Relaxed structures: BaNi4Au8

One point defect at a time was put into BaNi4Au8: Ni interstitial; B interstitial. The perfect cell has 26 atoms. Its lattice was held, and the atoms relaxed.

BaNi4Au8 (I4/mmm), relaxed in r2SCAN+rVV10:
{"group": "I4/mmm", "cell": {"a": 9.088, "c": 5.237}, "sites": [["Au", "8i", 0, 0.3413, 0], ["Au", "8j", 0, 0.2262, 0.5], ["Ba", "2a", 0, 0, 0], ["Ni", "8f", 0.25, 0.25, 0.25]]}

A neutral Ni interstitial in BaNi4Au8 (I4/mmm), 26-atom cell, relaxed in r2SCAN:
27
Lattice="-4.5689 4.5689 2.6349 4.5689 4.5689 2.6349 4.5689 4.5689 -7.9047" pbc="T T T"
Au 2.505 4.564 -5.276
Au 4.593 6.557 -5.287
Ba 9.064 9.074 -5.272
Au 3.151 8.937 -5.234
Ni 2.284 6.853 -3.952
Ni 6.853 6.853 -3.952
Ni 6.755 11.405 -3.942
Ni 2.424 11.526 -3.655
Au 1.418 4.77 -2.671
Au 4.522 7.716 -2.676
Au -0.024 7.15 -2.618
Au 2.064 9.142 -2.629
Au 4.615 10.559 -2.594
Ni 6.714 6.749 -1.615
Ni 2.383 6.87 -1.328
Ni 1.808 1.873 -0.456
Au 0.256 5.958 -0.086
Au 2.545 4.456 -0.049
Au 3.153 9.093 0.024
Ba 0.073 9.202 0.003
Au -0.256 3.18 0.086
Au 4.65 6.712 0.06
Ni -1.808 7.265 0.456
Ni 2.284 6.853 1.317
Au 1.416 4.614 2.611
Au -0.081 6.995 2.575
Au 2.024 9.25 2.684

A neutral Ni interstitial in BaNi4Au8 (I4/mmm), 26-atom cell, relaxed in PBEsol (doubtful: it relaxed to a cell whose proportions differ from the given one's by over 8%):
27
Lattice="-4.5301 4.53 2.6025 4.5301 4.53 2.6025 4.5301 4.5301 -7.8077" pbc="T T T"
Au 2.491 4.526 -5.209
Au 4.552 6.485 -5.223
Au 3.151 8.868 -5.158
Ba 8.985 8.987 -5.213
Ni 2.265 6.795 -3.904
Ni 6.795 6.795 -3.904
Ni 6.7 11.312 -3.893
Ni 2.403 11.433 -3.623
Au 1.379 4.723 -2.65
Au -0.022 7.105 -2.584
Au 4.491 7.661 -2.646
Au 2.039 9.064 -2.599
Au 4.569 10.459 -2.559
Ni 6.657 6.687 -1.582
Ni 2.361 6.808 -1.312
Ni 1.767 1.817 -0.47
Au 2.525 4.425 -0.051
Au 0.236 5.893 -0.099
Au 3.128 9.022 0.021
Ba 0.075 9.133 0.008
Au -0.236 3.167 0.098
Au 4.605 6.651 0.062
Ni -1.767 7.243 0.47
Ni 2.265 6.795 1.301
Au -0.075 6.939 2.541
Au 1.402 4.569 2.581
Au 2.005 9.165 2.654

A neutral Ni interstitial in BaNi4Au8 (I4/mmm), 26-atom cell, relaxed in r2SCAN+rVV10:
27
Lattice="-4.5439 4.5439 2.6187 4.5439 4.5439 2.6187 4.5439 4.5439 -7.8561" pbc="T T T"
Au 4.567 6.514 -5.256
Au 2.496 4.539 -5.242
Au 3.145 8.894 -5.198
Ba 9.016 9.022 -5.24
Ni 2.272 6.816 -3.928
Ni 6.816 6.816 -3.928
Ni 6.72 11.345 -3.916
Ni 2.411 11.466 -3.637
Au 1.399 4.738 -2.658
Au 4.5 7.679 -2.661
Au -0.023 7.118 -2.6
Au 2.047 9.092 -2.614
Au 4.587 10.497 -2.576
Ni 6.677 6.71 -1.6
Ni 2.368 6.831 -1.322
Ni 1.79 1.852 -0.459
Au 0.247 5.919 -0.089
Au 2.538 4.439 -0.049
Au 3.136 9.045 0.022
Ba 0.072 9.154 0.002
Au -0.247 3.169 0.089
Au 4.62 6.668 0.06
Ni -1.79 7.235 0.459
Ni 2.272 6.816 1.309
Au 1.408 4.587 2.597
Au -0.076 6.963 2.559
Au 2.006 9.193 2.667

A neutral B interstitial in BaNi4Au8 (I4/mmm), 26-atom cell, relaxed in r2SCAN:
27
Lattice="-4.5689 4.5689 2.6349 4.5689 4.5689 2.6349 4.5689 4.5689 -7.9047" pbc="T T T"
Au 2.425 4.518 -5.29
Au 4.5 6.526 -5.268
Au 5.963 9.043 -5.31
Au 3.045 9.026 -5.248
Ni 2.211 6.776 -3.964
Ni 6.75 11.34 -3.938
Ni 2.241 11.367 -3.915
Au 4.504 7.656 -2.724
Au 1.401 4.555 -2.612
Au -0.066 7.02 -2.639
Au 1.992 9.078 -2.643
Au 4.494 10.534 -2.634
Ba 4.509 13.644 -2.6
Ni 2.381 6.814 -1.413
Ni 6.704 6.822 -1.449
Ni 2.225 11.362 -1.348
Ni 2.068 2.283 -1.11
Au 0.436 5.86 -0.071
Au 2.724 4.489 0.022
Au 4.543 6.645 0.003
Ba -0.051 9.05 -0.037
Au 3.068 9.084 -0.029
Au -0.122 3.101 0.11
B -1.553 6.269 0.082
Ni 2.348 6.803 1.372
Au -0.05 6.917 2.584
Au 1.909 9.019 2.64

A neutral B interstitial in BaNi4Au8 (I4/mmm), 26-atom cell, relaxed in PBEsol (doubtful: it relaxed to a cell whose proportions differ from the given one's by over 8%):
27
Lattice="-4.5301 4.53 2.6025 4.5301 4.53 2.6025 4.5301 4.5301 -7.8077" pbc="T T T"
Ni 6.744 6.771 -6.453
Au 2.441 4.453 -5.22
Au 4.467 6.467 -5.205
Au 3.002 8.95 -5.241
Au 5.885 8.963 -5.242
Ba 8.98 9.016 -5.185
Ni 2.223 6.733 -3.95
Ni 6.64 11.214 -3.912
Au -0.032 7.011 -2.686
Au 4.547 7.588 -2.662
Au 4.464 10.431 -2.655
Au 1.413 4.524 -2.621
Au 2.017 9.012 -2.631
Ni 2.381 6.777 -1.436
Ni 2.221 11.251 -1.306
Ni -2.226 6.728 -1.22
Ni 1.911 2.342 -1.027
Au 0.401 5.774 -0.245
Ba -0.022 8.973 -0.063
Au 2.715 4.486 0.013
Au 4.5 6.607 -0.019
Au 3.082 9.033 -0.008
Au -0.242 3.112 0.126
B -1.466 6.073 0.459
Ni 2.268 6.743 1.295
Au -0.105 6.832 2.447
Au 1.788 8.932 2.594

A neutral B interstitial in BaNi4Au8 (I4/mmm), 26-atom cell, relaxed in r2SCAN+rVV10:
27
Lattice="-4.5439 4.5439 2.6187 4.5439 4.5439 2.6187 4.5439 4.5439 -7.8561" pbc="T T T"
Au 2.422 4.492 -5.259
Au 5.923 8.991 -5.279
Au 4.475 6.481 -5.236
Au 3.032 8.975 -5.22
Ba 9.027 9.026 -5.204
Ni 2.201 6.739 -3.942
Ni 2.23 11.306 -3.887
Ni 6.708 11.276 -3.915
Au 4.485 7.621 -2.707
Au 1.394 4.527 -2.599
Au -0.062 6.991 -2.625
Au 1.979 9.028 -2.626
Au 4.471 10.471 -2.62
Ni 2.373 6.777 -1.408
Ni 6.674 6.781 -1.436
Ni 2.216 11.298 -1.339
Ni 2.039 2.272 -1.086
Au 0.434 5.822 -0.083
Au 2.717 4.466 0.021
Au 4.52 6.606 0.001
Ba -0.046 9.003 -0.038
Au 3.062 9.036 -0.024
Au -0.135 3.095 0.114
B -1.543 6.238 0.104
Ni 2.332 6.766 1.36
Au -0.055 6.876 2.557
Au 1.882 8.973 2.623
